Relaxed structures: Pnma BiCuS2(001) on Amm2 BaTiO3(100)

2 cells of BiCuS2(001) on 3 of BaTiO3(100), with [010] along [011]; the film is strained by +3.1% and −2.6% in the plane and −0.7% along its normal. The learned potential PET-MAD placed the film on the substrate, for up to three pairs of terminations. DFT then relaxed up to 6 Å on each side of the interface, with the rest of the substrate held and the rest of the film rigid, and the same atoms of each slab alone.

The interface (15 Ba, 16 Bi, 16 Cu, 45 O, 32 S and 15 Ti atoms), relaxed in r2SCAN+rVV10:
139
Lattice="4.0134 0 0 0.0317 12.0401 0 0 0 60.48" pbc="T T F"
O 2.101 0.146 6.717
O 0.157 2.097 6.715
O 2.112 4.159 6.717
O 0.167 6.111 6.715
O 2.122 8.173 6.717
O 0.178 10.124 6.715
Ti 1.956 1.95 6.836
Ti 1.967 5.963 6.836
Ti 1.977 9.977 6.836
Ba 0.008 0.006 8.633
Ba 0.019 4.019 8.633
Ba 0.029 8.033 8.633
O 2.075 2.068 8.715
O 2.085 6.081 8.715
O 2.096 10.095 8.715
O 2.066 0.1 10.702
Ti 1.951 1.947 10.718
O 0.108 2.064 10.702
O 2.077 4.114 10.702
Ti 1.962 5.961 10.718
O 0.118 6.078 10.702
O 2.088 8.127 10.702
Ti 1.972 9.974 10.718
O 0.129 10.091 10.702
Ba 0.005 0.005 12.683
O 2.067 2.062 12.683
Ba 0.016 4.019 12.683
O 2.078 6.075 12.683
Ba 0.026 8.032 12.683
O 2.088 10.088 12.683
O 2.055 0.081 14.668
Ti 1.97 1.965 14.668
O 0.087 2.055 14.668
O 2.066 4.095 14.668
Ti 1.981 5.979 14.668
O 0.097 6.069 14.668
O 2.077 8.108 14.668
Ti 1.992 9.992 14.668
O 0.108 10.082 14.668
Ba 0.005 0.005 16.654
O 2.067 2.062 16.654
Ba 0.016 4.019 16.654
O 2.078 6.075 16.654
Ba 0.026 8.032 16.654
O 2.088 10.088 16.654
O 2.055 0.081 18.64
Ti 1.97 1.965 18.64
O 0.087 2.055 18.64
O 2.066 4.095 18.64
Ti 1.981 5.979 18.64
O 0.097 6.069 18.64
O 2.077 8.108 18.64
Ti 1.992 9.992 18.64
O 0.108 10.082 18.64
Ba 0.004 0.035 20.623
O 2.071 2.036 20.583
Ba 0.02 4.018 20.591
O 2.078 6.11 20.581
Ba 0.028 8.013 20.624
O 2.076 10.084 20.691
O 0.079 2.036 22.6
Ti 1.981 1.99 22.643
O 2.059 4.075 22.551
Ti 2.008 5.959 22.638
O 0.077 6.063 22.595
Ti 1.988 10.032 22.631
O 2.057 0.042 22.679
O 2.073 8.142 22.685
O 0.104 10.09 22.727
O 2.082 2.153 24.467
Ba 0.024 4.03 24.533
O 2.078 6.005 24.477
Ba 4.033 7.976 24.537
Ba 4.012 0.04 24.601
O 2.091 10.132 24.777
Cu 1.923 9.888 26.672
S 2.007 1.423 27.227
S 2.019 7.651 27.288
Cu 2.023 3.582 27.764
S 0.015 4.504 28.084
S 0.103 10.425 28.085
Bi 0.014 0.804 28.879
Bi 4.02 6.984 28.87
Bi 2.004 9.684 30.546
Bi 2.015 3.649 30.634
S 2.005 0.113 31.175
S 2.02 6.134 31.151
Cu 4.01 0.784 32.13
Cu 4.026 6.804 32.13
S 0.008 3.05 32.256
S 0.024 9.07 32.256
S 4.012 0.043 34.295
S 4.028 6.062 34.295
Cu 4.02 3.795 34.417
Cu 4.036 9.815 34.417
S 2.013 3.138 35.435
S 2.029 9.158 35.435
Bi 2.004 0.626 35.962
Bi 2.02 6.647 35.962
Bi 4.014 3.908 37.735
Bi 4.03 9.928 37.735
S 4.015 1.397 38.258
S 4.03 7.417 38.258
Cu 2.008 0.736 39.274
Cu 2.024 6.756 39.274
S 2.011 4.491 39.4
S 2.027 10.511 39.4
S 2.005 1.481 41.434
S 2.021 7.501 41.434
Cu 2.014 3.748 41.562
Cu 2.029 9.768 41.562
S 4.02 4.404 42.576
S 4.036 10.424 42.576
Bi 4.015 0.896 43.1
Bi 4.031 6.916 43.1
Bi 2.018 3.632 44.868
Bi 2.034 9.652 44.868
S 2.002 0.123 45.395
S 2.018 6.143 45.395
Cu 4.01 0.784 46.41
Cu 4.026 6.804 46.41
S 0.008 3.05 46.536
S 0.024 9.07 46.536
S 4.012 0.043 48.575
S 4.028 6.062 48.575
Cu 4.02 3.795 48.697
Cu 4.036 9.815 48.697
S 2.013 3.179 49.718
S 2.029 9.199 49.718
Bi 2.009 0.674 50.191
Bi 2.025 6.694 50.191
Bi 4.014 3.898 52.183
Bi 4.03 9.918 52.183
S 4.012 1.391 52.691
S 4.028 7.411 52.691
Cu 2.006 0.493 53.141
Cu 2.022 6.513 53.141
S 2.01 4.403 53.844
S 2.026 10.423 53.844

The strained slab of Pnma BiCuS2(001) alone (16 Bi, 16 Cu and 32 S atoms), relaxed in r2SCAN+rVV10:
64
Lattice="4.0134 0 0 0.0317 12.0401 0 0 0 40.32" pbc="T T F"
S 1.99 1.387 6.736
S 2.006 7.407 6.736
Cu 2.003 3.508 7.416
Cu 2.019 9.528 7.416
S 4.009 4.392 7.882
S 4.025 10.412 7.882
Bi 3.996 0.889 8.403
Bi 4.011 6.909 8.403
Bi 2 3.674 10.373
Bi 2.016 9.694 10.373
S 1.988 0.16 10.826
S 2.004 6.18 10.826
Cu 3.994 0.781 11.872
Cu 4.01 6.801 11.872
S 4.005 3.048 11.998
S 4.021 9.068 11.998
S 3.996 0.04 14.037
S 4.012 6.06 14.037
Cu 4.004 3.792 14.159
Cu 4.02 9.812 14.159
S 1.997 3.136 15.177
S 2.013 9.156 15.177
Bi 1.988 0.624 15.704
Bi 2.004 6.644 15.704
Bi 3.998 3.905 17.477
Bi 4.014 9.925 17.477
S 3.999 1.394 18
S 4.014 7.414 18
Cu 1.992 0.734 19.016
Cu 2.008 6.754 19.016
S 1.995 4.488 19.142
S 2.011 10.508 19.142
S 1.989 1.478 21.175
S 2.005 7.498 21.175
Cu 1.998 3.746 21.304
Cu 2.013 9.766 21.304
S 4.004 4.401 22.318
S 4.02 10.421 22.318
Bi 3.999 0.894 22.842
Bi 4.015 6.914 22.842
Bi 2.002 3.63 24.609
Bi 2.018 9.65 24.609
S 1.986 0.121 25.137
S 2.002 6.141 25.137
Cu 3.994 0.781 26.152
Cu 4.01 6.801 26.152
S 4.005 3.048 26.278
S 4.021 9.068 26.278
S 3.996 0.04 28.317
S 4.012 6.06 28.317
Cu 4.004 3.792 28.439
Cu 4.02 9.812 28.439
S 1.997 3.177 29.46
S 2.013 9.197 29.46
Bi 1.993 0.671 29.933
Bi 2.009 6.692 29.933
Bi 3.998 3.895 31.925
Bi 4.014 9.915 31.925
S 3.996 1.389 32.433
S 4.012 7.409 32.433
Cu 1.99 0.49 32.883
Cu 2.006 6.511 32.883
S 1.994 4.4 33.586
S 2.01 10.42 33.586

The interface (15 Ba, 16 Bi, 16 Cu, 45 O, 32 S and 15 Ti atoms), relaxed in r2SCAN+rVV10:
139
Lattice="4.0134 0 0 0.0317 12.0401 0 0 0 60.48" pbc="T T F"
O 2.067 2.065 6.813
O 2.078 6.078 6.813
O 2.089 10.091 6.813
Ba 0.015 4.011 6.86
Ba 0.026 8.024 6.86
Ba 0.036 12.038 6.86
O 2.048 0.068 8.72
O 0.071 2.046 8.72
Ti 1.984 1.973 8.705
O 2.058 4.082 8.72
Ti 1.995 5.987 8.705
O 0.082 6.06 8.72
O 2.069 8.095 8.72
Ti 2.005 10 8.705
O 0.092 10.073 8.72
O 2.067 2.062 10.748
O 2.077 6.075 10.748
O 2.088 10.089 10.748
Ba 0.006 0.003 10.756
Ba 0.017 4.017 10.756
Ba 0.027 8.03 10.756
O 2.055 0.081 12.718
Ti 1.97 1.965 12.718
O 0.087 2.055 12.718
O 2.066 4.095 12.718
Ti 1.981 5.979 12.718
O 0.097 6.069 12.718
O 2.077 8.108 12.718
Ti 1.992 9.992 12.718
O 0.108 10.082 12.718
Ba 0.005 0.005 14.704
O 2.067 2.062 14.704
Ba 0.016 4.019 14.704
O 2.078 6.075 14.704
Ba 0.026 8.032 14.704
O 2.088 10.088 14.704
O 2.055 0.081 16.69
Ti 1.97 1.965 16.69
O 0.087 2.055 16.69
O 2.066 4.095 16.69
Ti 1.981 5.979 16.69
O 0.097 6.069 16.69
O 2.077 8.108 16.69
Ti 1.992 9.992 16.69
O 0.108 10.082 16.69
Ba 0.005 0.005 18.675
O 2.067 2.062 18.675
Ba 0.016 4.019 18.675
O 2.078 6.075 18.675
Ba 0.026 8.032 18.675
O 2.088 10.088 18.675
O 2.056 0.084 20.649
Ti 1.952 1.942 20.612
O 0.091 2.054 20.625
O 2.07 4.129 20.652
Ti 1.966 5.994 20.66
O 0.118 6.093 20.677
O 2.093 8.109 20.671
Ti 1.978 9.956 20.669
O 0.127 10.066 20.672
O 2.059 2.083 22.573
Ba 4.022 4.029 22.638
O 2.104 6.109 22.69
O 2.103 10.045 22.684
Ba 4.044 12.035 22.666
Ba 0.036 8.037 22.835
Ti 1.915 1.976 24.427
O 2.081 0.148 24.476
O 0.117 2.068 24.548
O 2.084 4.034 24.518
Ti 1.963 5.828 24.591
Ti 1.963 10.108 24.611
O 0.174 6.028 24.658
O 0.184 10.174 24.658
O 2.15 8.235 24.879
Cu 2.32 7.884 26.8
S 2.304 11.199 27.108
S 2.309 5.604 27.169
Cu 2.4 1.364 27.538
S 0.382 2.276 27.924
S 0.268 8.261 28.099
Bi 0.325 4.762 28.658
Bi 0.296 10.699 28.763
Bi 2.315 7.504 30.416
Bi 2.271 1.485 30.481
S 2.284 3.975 30.98
S 2.296 9.985 31.035
Cu 0.277 4.637 31.987
Cu 0.293 10.657 31.987
S 0.272 0.883 32.113
S 0.288 6.903 32.113
S 0.279 3.895 34.152
S 0.295 9.915 34.152
Cu 0.271 1.627 34.274
Cu 0.287 7.647 34.274
S 2.277 0.971 35.292
S 2.293 6.991 35.292
Bi 2.284 4.479 35.819
Bi 2.3 10.499 35.819
Bi 0.265 1.74 37.592
Bi 0.281 7.76 37.592
S 0.281 5.249 38.115
S 0.297 11.269 38.115
Cu 2.288 4.589 39.131
Cu 2.304 10.609 39.131
S 2.275 2.323 39.257
S 2.291 8.343 39.257
S 2.285 5.333 41.29
S 2.301 11.353 41.29
Cu 2.278 1.581 41.419
Cu 2.294 7.601 41.419
S 0.271 2.237 42.433
S 0.287 8.257 42.433
Bi 0.282 4.749 42.957
Bi 0.298 10.769 42.957
Bi 2.283 1.465 44.724
Bi 2.299 7.485 44.724
S 2.283 3.976 45.252
S 2.299 9.996 45.252
Cu 0.277 4.637 46.267
Cu 0.293 10.657 46.267
S 0.272 0.883 46.393
S 0.288 6.903 46.393
S 0.279 3.895 48.432
S 0.295 9.915 48.432
Cu 0.271 1.627 48.554
Cu 0.287 7.647 48.554
S 2.277 1.012 49.575
S 2.293 7.032 49.575
Bi 2.289 4.527 50.048
Bi 2.305 10.547 50.048
Bi 0.265 1.731 52.04
Bi 0.281 7.751 52.04
S 0.279 5.244 52.548
S 0.295 11.264 52.548
Cu 2.286 4.346 52.998
Cu 2.302 10.366 52.998
S 2.274 2.235 53.701
S 2.29 8.255 53.701
